Relaxed structures from a DFT study of N on Ge's site in Ge (Fd-3m)

They can include metastable forms and reference structures, such as a clean host or a free molecule. Learned potentials proposed many of the starting structures, and made any amorphous part.

A periodic cell (Ge215N, charge +1), relaxed in HSE06:
216
Lattice="-16.9712 0.0001 0 -0.0001 16.9732 0 0 0 -16.9735" pbc="T T T"
Ge -4.756 6.559 -16.46
Ge -2.315 9 -16.46
Ge -16.266 0.708 -16.268
Ge -10.592 0.723 -16.27
Ge -4.948 0.708 -16.269
Ge -13.436 3.538 -16.268
Ge -2.116 3.526 -16.261
Ge -7.725 3.589 -16.266
Ge -16.254 6.36 -16.261
Ge -10.606 6.367 -16.268
Ge -13.436 9.192 -16.268
Ge -7.788 9.199 -16.261
Ge -16.317 11.97 -16.266
Ge -10.607 12.021 -16.268
Ge -4.955 12.033 -16.261
Ge -13.451 14.836 -16.27
Ge -7.777 14.851 -16.268
Ge -2.123 14.851 -16.269
Ge -12.019 2.123 -14.855
Ge -6.357 2.13 -14.859
Ge -9.184 4.958 -14.859
Ge -3.503 5.021 -14.922
Ge -0.777 7.747 -14.922
Ge -12.021 7.78 -14.854
Ge -6.294 7.812 -14.922
Ge -3.568 10.538 -14.922
Ge -14.858 10.601 -14.859
Ge -12.024 13.436 -14.855
Ge -0.714 13.429 -14.859
Ge -14.851 16.264 -14.855
Ge -9.191 16.269 -14.855
Ge -3.536 16.266 -14.854
Ge -0.701 2.116 -14.846
Ge -14.844 4.945 -14.846
Ge -9.199 10.614 -14.846
Ge -6.37 13.443 -14.846
Ge -4.951 3.589 -13.491
Ge -7.725 6.364 -13.491
Ge -16.317 9.195 -13.491
Ge -2.121 11.97 -13.491
Ge -13.434 0.706 -13.439
Ge -7.775 0.713 -13.441
Ge -2.123 0.708 -13.439
Ge -16.261 3.533 -13.435
Ge -10.602 3.54 -13.441
Ge -13.436 6.367 -13.439
Ge -2.116 6.36 -13.428
Ge -10.607 9.192 -13.439
Ge -4.955 9.2 -13.428
Ge -13.441 12.019 -13.441
Ge -7.781 12.026 -13.435
Ge -16.268 14.846 -13.441
Ge -10.609 14.853 -13.439
Ge -4.948 14.851 -13.439
Ge -3.534 2.154 -12.055
Ge -14.882 7.778 -12.055
Ge -9.161 7.781 -12.055
Ge -3.538 13.405 -12.055
Ge -14.847 2.12 -12.021
Ge -9.191 2.123 -12.024
Ge -0.701 4.945 -12.017
Ge -12.019 4.954 -12.024
Ge -6.357 4.958 -12.032
Ge -3.536 7.78 -12.025
Ge -12.024 10.605 -12.024
Ge -6.37 10.614 -12.017
Ge -0.714 10.601 -12.032
Ge -14.851 13.436 -12.024
Ge -9.195 13.439 -12.021
Ge -12.021 16.266 -12.023
Ge -6.361 16.269 -12.024
Ge -0.71 16.264 -12.024
Ge -16.266 0.706 -10.607
Ge -10.606 0.708 -10.609
Ge -4.946 0.723 -10.624
Ge -13.434 3.538 -10.607
Ge -7.775 3.54 -10.614
Ge -2.123 3.538 -10.609
Ge -16.266 6.367 -10.609
Ge -10.592 6.369 -10.624
Ge -4.948 6.367 -10.609
Ge -13.451 9.19 -10.624
Ge -7.777 9.192 -10.609
Ge -2.123 9.192 -10.609
Ge -16.268 12.019 -10.614
Ge -10.609 12.021 -10.607
Ge -4.948 12.021 -10.609
Ge -2.125 14.836 -10.624
Ge -13.436 14.851 -10.609
Ge -7.777 14.853 -10.607
Ge -12.021 2.122 -9.194
Ge -6.361 2.123 -9.197
Ge -0.71 2.123 -9.192
Ge -14.851 4.954 -9.192
Ge -9.191 4.954 -9.197
Ge -3.536 4.952 -9.194
Ge -12.021 7.78 -9.194
Ge -6.362 7.779 -9.194
Ge -0.709 7.78 -9.194
Ge -14.851 10.605 -9.197
Ge -9.191 10.605 -9.192
Ge -3.536 10.607 -9.194
Ge -12.021 13.437 -9.194
Ge -6.361 13.436 -9.192
Ge -0.71 13.436 -9.197
Ge -14.85 16.266 -9.194
Ge -9.193 16.266 -9.194
Ge -3.536 16.266 -9.194
Ge -13.436 0.708 -7.779
Ge -7.777 0.706 -7.781
Ge -2.125 0.723 -7.764
Ge -16.268 3.54 -7.774
Ge -10.608 3.538 -7.781
Ge -4.948 3.538 -7.779
Ge -13.451 6.369 -7.764
Ge -7.777 6.367 -7.779
Ge -2.123 6.367 -7.779
Ge -16.266 9.192 -7.779
Ge -10.592 9.19 -7.764
Ge -4.948 9.192 -7.779
Ge -13.434 12.021 -7.781
Ge -7.775 12.019 -7.774
Ge -2.123 12.021 -7.779
Ge -4.946 14.836 -7.765
Ge -16.266 14.853 -7.781
Ge -10.607 14.851 -7.779
Ge -14.851 2.123 -6.364
Ge -9.195 2.12 -6.367
Ge -6.37 4.945 -6.371
Ge -12.024 4.954 -6.364
Ge -0.714 4.958 -6.357
Ge -3.536 7.78 -6.363
Ge -12.019 10.605 -6.364
Ge -6.357 10.601 -6.357
Ge -0.701 10.614 -6.371
Ge -14.848 13.44 -6.368
Ge -9.192 13.436 -6.364
Ge -12.021 16.266 -6.365
Ge -6.361 16.264 -6.364
Ge -0.71 16.269 -6.364
Ge -3.537 2.154 -6.333
Ge -14.882 7.781 -6.333
Ge -9.161 7.778 -6.333
Ge -3.534 13.405 -6.333
Ge -7.781 3.533 -4.954
Ge -4.955 6.36 -4.961
Ge -2.116 9.2 -4.961
Ge -16.261 12.026 -4.954
Ge -16.268 0.713 -4.947
Ge -10.608 0.706 -4.949
Ge -4.948 0.708 -4.949
Ge -13.441 3.54 -4.947
Ge -2.12 3.589 -4.898
Ge -16.317 6.364 -4.898
Ge -10.607 6.367 -4.949
Ge -13.436 9.192 -4.949
Ge -7.725 9.195 -4.898
Ge -10.602 12.019 -4.947
Ge -4.951 11.97 -4.898
Ge -7.775 14.846 -4.947
Ge -13.434 14.853 -4.949
Ge -2.123 14.851 -4.949
Ge -12.024 2.123 -3.533
Ge -6.37 2.116 -3.542
Ge -0.714 2.13 -3.529
Ge -9.198 4.945 -3.542
Ge -14.858 4.958 -3.529
Ge -3.568 5.021 -3.466
Ge -6.294 7.747 -3.466
Ge -12.021 7.78 -3.535
Ge -0.777 7.812 -3.466
Ge -3.503 10.538 -3.466
Ge -14.844 10.615 -3.542
Ge -9.184 10.601 -3.529
Ge -12.019 13.436 -3.533
Ge -6.357 13.429 -3.529
Ge -0.701 13.443 -3.542
Ge -14.851 16.269 -3.533
Ge -9.191 16.264 -3.533
Ge -3.536 16.266 -3.535
Ge -13.451 0.723 -2.118
Ge -7.777 0.708 -2.12
Ge -2.123 0.708 -2.12
Ge -10.607 3.538 -2.12
Ge -4.955 3.526 -2.128
Ge -16.317 3.589 -2.123
Ge -13.436 6.367 -2.12
Ge -7.788 6.36 -2.127
Ge -16.254 9.2 -2.127
Ge -10.606 9.192 -2.12
Ge -13.436 12.021 -2.12
Ge -7.725 11.97 -2.123
Ge -2.116 12.033 -2.127
Ge -10.592 14.836 -2.118
Ge -16.266 14.851 -2.12
Ge -4.948 14.851 -2.12
Ge -2.315 6.559 -1.928
Ge -4.756 9 -1.928
Ge -3.536 2.124 -0.707
Ge -14.882 2.154 -0.706
Ge -9.16 2.154 -0.709
Ge -12.021 4.953 -0.707
Ge -6.294 5.021 -0.74
Ge -0.777 5.021 -0.675
Ge -14.852 7.78 -0.707
Ge -9.191 7.78 -0.707
N -3.536 7.78 -0.707
Ge -6.294 10.538 -0.675
Ge -0.777 10.538 -0.74
Ge -12.021 10.607 -0.708
Ge -14.882 13.405 -0.709
Ge -9.161 13.405 -0.706
Ge -3.536 13.435 -0.707
Ge -12.021 16.266 -0.707
Ge -6.362 16.266 -0.708
Ge -0.709 16.266 -0.708

A periodic cell (Ge215N, net moment 1 μB), relaxed in HSE06:
216
Lattice="-16.9712 0.0001 0 -0.0001 16.9732 0 0 0 -16.9735" pbc="T T T"
Ge -16.268 0.706 -16.261
Ge -10.603 0.699 -16.265
Ge -4.941 0.701 -16.257
Ge -13.43 3.522 -16.272
Ge -7.77 3.532 -16.265
Ge -2.119 3.544 -16.259
Ge -16.244 6.353 -16.278
Ge -10.593 6.36 -16.272
Ge -4.949 6.369 -16.262
Ge -13.424 9.174 -16.278
Ge -7.777 9.198 -16.261
Ge -10.615 12.021 -16.259
Ge -7.772 14.843 -16.257
Ge -13.44 14.851 -16.262
Ge -2.104 9.185 -16.243
Ge -16.256 12.005 -16.243
Ge -4.877 12.013 -16.188
Ge -2.112 14.778 -16.188
Ge -14.842 4.938 -14.86
Ge -12.009 7.772 -14.86
Ge -6.367 7.781 -14.85
Ge -0.67 7.776 -14.856
Ge -14.846 10.571 -14.855
Ge -14.851 16.269 -14.85
Ge -12.016 2.112 -14.849
Ge -6.357 2.12 -14.843
Ge -0.709 2.124 -14.846
Ge -9.183 4.946 -14.849
Ge -3.531 4.965 -14.844
Ge -9.195 10.61 -14.847
Ge -12.036 13.433 -14.844
Ge -6.352 13.43 -14.838
Ge -9.192 16.259 -14.843
Ge -3.529 16.254 -14.838
Ge -3.433 10.59 -14.731
Ge -0.689 13.334 -14.731
Ge -13.424 6.353 -13.457
Ge -13.441 0.705 -13.433
Ge -7.769 0.697 -13.432
Ge -2.123 0.709 -13.43
Ge -16.266 3.541 -13.436
Ge -10.599 3.528 -13.438
Ge -4.945 3.547 -13.434
Ge -7.777 6.37 -13.433
Ge -2.104 6.388 -13.446
Ge -16.29 9.22 -13.411
Ge -10.612 9.195 -13.436
Ge -4.958 9.197 -13.434
Ge -13.459 12.005 -13.446
Ge -7.781 12.024 -13.43
Ge -10.618 14.846 -13.434
Ge -4.931 14.832 -13.425
Ge -16.267 14.86 -13.434
Ge -1.978 11.879 -13.12
Ge -14.846 7.776 -12.06
Ge -14.855 2.124 -12.021
Ge -9.186 2.115 -12.018
Ge -3.536 2.129 -12.019
Ge -12.016 4.946 -12.027
Ge -6.324 4.997 -12.019
Ge -0.705 4.965 -12.025
Ge -9.195 7.785 -12.021
Ge -3.433 7.9 -12.041
Ge -12.036 10.607 -12.025
Ge -6.363 10.619 -12.013
Ge -14.971 13.334 -12.041
Ge -9.201 13.437 -12.019
Ge -3.524 13.426 -11.977
Ge -12.067 16.226 -12.019
Ge -6.353 16.255 -12.012
Ge -0.717 16.264 -12.013
N -0.978 10.879 -11.752
Ge -1.978 9.511 -10.752
Ge -16.581 11.879 -10.752
Ge -16.272 0.709 -10.607
Ge -10.634 0.694 -10.613
Ge -4.959 0.723 -10.604
Ge -13.443 3.544 -10.611
Ge -2.119 3.548 -10.611
Ge -7.765 3.563 -10.613
Ge -16.256 6.388 -10.626
Ge -10.615 6.372 -10.611
Ge -4.877 6.444 -10.619
Ge -13.459 9.185 -10.626
Ge -7.781 9.202 -10.607
Ge -10.619 12.02 -10.611
Ge -4.979 12.05 -10.581
Ge -13.514 14.778 -10.619
Ge -7.794 14.861 -10.604
Ge -2.149 14.881 -10.581
Ge -0.689 7.9 -9.297
Ge -14.971 10.59 -9.297
Ge -12.032 2.124 -9.197
Ge -6.37 2.139 -9.191
Ge -0.711 2.129 -9.194
Ge -14.858 4.965 -9.199
Ge -9.195 4.961 -9.197
Ge -3.527 4.974 -9.203
Ge -12.036 7.788 -9.199
Ge -6.352 7.794 -9.201
Ge -9.2 10.612 -9.194
Ge -3.524 10.654 -9.205
Ge -12.045 13.428 -9.203
Ge -0.753 13.426 -9.205
Ge -6.393 13.457 -9.174
Ge -14.864 16.254 -9.201
Ge -9.21 16.272 -9.191
Ge -3.556 16.294 -9.174
Ge -2.111 6.444 -7.853
Ge -13.514 12.013 -7.853
Ge -13.445 0.701 -7.788
Ge -7.786 0.715 -7.779
Ge -2.126 0.723 -7.77
Ge -16.268 3.547 -7.785
Ge -10.609 3.538 -7.786
Ge -4.947 3.556 -7.783
Ge -13.44 6.369 -7.781
Ge -7.772 6.374 -7.788
Ge -16.267 9.197 -7.771
Ge -10.618 9.197 -7.785
Ge -4.931 9.207 -7.799
Ge -7.794 12.028 -7.77
Ge -2.149 12.05 -7.751
Ge -16.277 14.833 -7.799
Ge -10.627 14.848 -7.783
Ge -4.963 14.864 -7.767
Ge -14.858 2.12 -6.372
Ge -9.198 2.127 -6.364
Ge -3.538 2.139 -6.359
Ge -12.023 4.952 -6.371
Ge -6.365 4.961 -6.365
Ge -0.711 4.996 -6.405
Ge -14.851 7.781 -6.362
Ge -9.191 7.788 -6.372
Ge -3.529 7.794 -6.377
Ge -12.067 10.612 -6.405
Ge -6.353 10.619 -6.376
Ge -0.717 10.618 -6.367
Ge -14.864 13.43 -6.377
Ge -9.21 13.44 -6.359
Ge -12.032 16.267 -6.365
Ge -6.375 16.276 -6.355
Ge -0.718 16.255 -6.376
Ge -3.556 13.457 -6.337
Ge -16.27 0.697 -4.961
Ge -10.611 0.707 -4.951
Ge -13.437 3.532 -4.959
Ge -7.778 3.54 -4.951
Ge -2.117 3.563 -4.964
Ge -16.268 6.37 -4.952
Ge -10.603 6.366 -4.959
Ge -4.942 6.374 -4.957
Ge -13.441 9.198 -4.953
Ge -7.769 9.2 -4.961
Ge -10.634 12.018 -4.964
Ge -13.445 14.843 -4.957
Ge -4.95 0.715 -4.943
Ge -2.123 9.201 -4.949
Ge -16.272 12.024 -4.949
Ge -4.959 12.028 -4.935
Ge -7.786 14.852 -4.943
Ge -2.126 14.861 -4.935
Ge -12.024 2.121 -3.537
Ge -6.366 2.127 -3.531
Ge -0.712 2.115 -3.543
Ge -14.853 4.946 -3.546
Ge -9.192 4.954 -3.537
Ge -3.532 4.961 -3.534
Ge -12.016 7.782 -3.546
Ge -6.357 7.788 -3.538
Ge -0.709 7.785 -3.534
Ge -14.855 10.61 -3.534
Ge -9.186 10.613 -3.543
Ge -3.536 10.612 -3.529
Ge -12.032 13.434 -3.534
Ge -6.37 13.44 -3.519
Ge -0.711 13.437 -3.529
Ge -14.859 16.259 -3.538
Ge -9.198 16.268 -3.531
Ge -3.539 16.272 -3.519
Ge -13.437 0.699 -2.126
Ge -7.778 0.707 -2.118
Ge -2.117 0.694 -2.095
Ge -16.264 3.528 -2.13
Ge -10.605 3.534 -2.124
Ge -4.944 3.538 -2.12
Ge -13.43 6.36 -2.136
Ge -7.77 6.366 -2.126
Ge -2.119 6.372 -2.114
Ge -16.266 9.195 -2.117
Ge -10.599 9.193 -2.13
Ge -4.945 9.197 -2.111
Ge -13.443 12.021 -2.114
Ge -7.765 12.018 -2.095
Ge -2.119 12.02 -2.11
Ge -16.268 14.846 -2.111
Ge -10.609 14.846 -2.12
Ge -4.947 14.848 -2.102
Ge -14.853 2.112 -0.712
Ge -9.192 2.121 -0.704
Ge -3.532 2.124 -0.697
Ge -12.019 4.948 -0.71
Ge -0.703 4.945 -0.712
Ge -6.359 4.952 -0.706
Ge -14.842 7.772 -0.72
Ge -9.183 7.782 -0.712
Ge -3.531 7.788 -0.693
Ge -12.016 10.605 -0.712
Ge -6.324 10.612 -0.661
Ge -0.705 10.606 -0.693
Ge -14.858 13.433 -0.693
Ge -9.195 13.434 -0.697
Ge -3.527 13.428 -0.684
Ge -0.711 16.226 -0.661
Ge -12.023 16.261 -0.706
Ge -6.365 16.267 -0.697
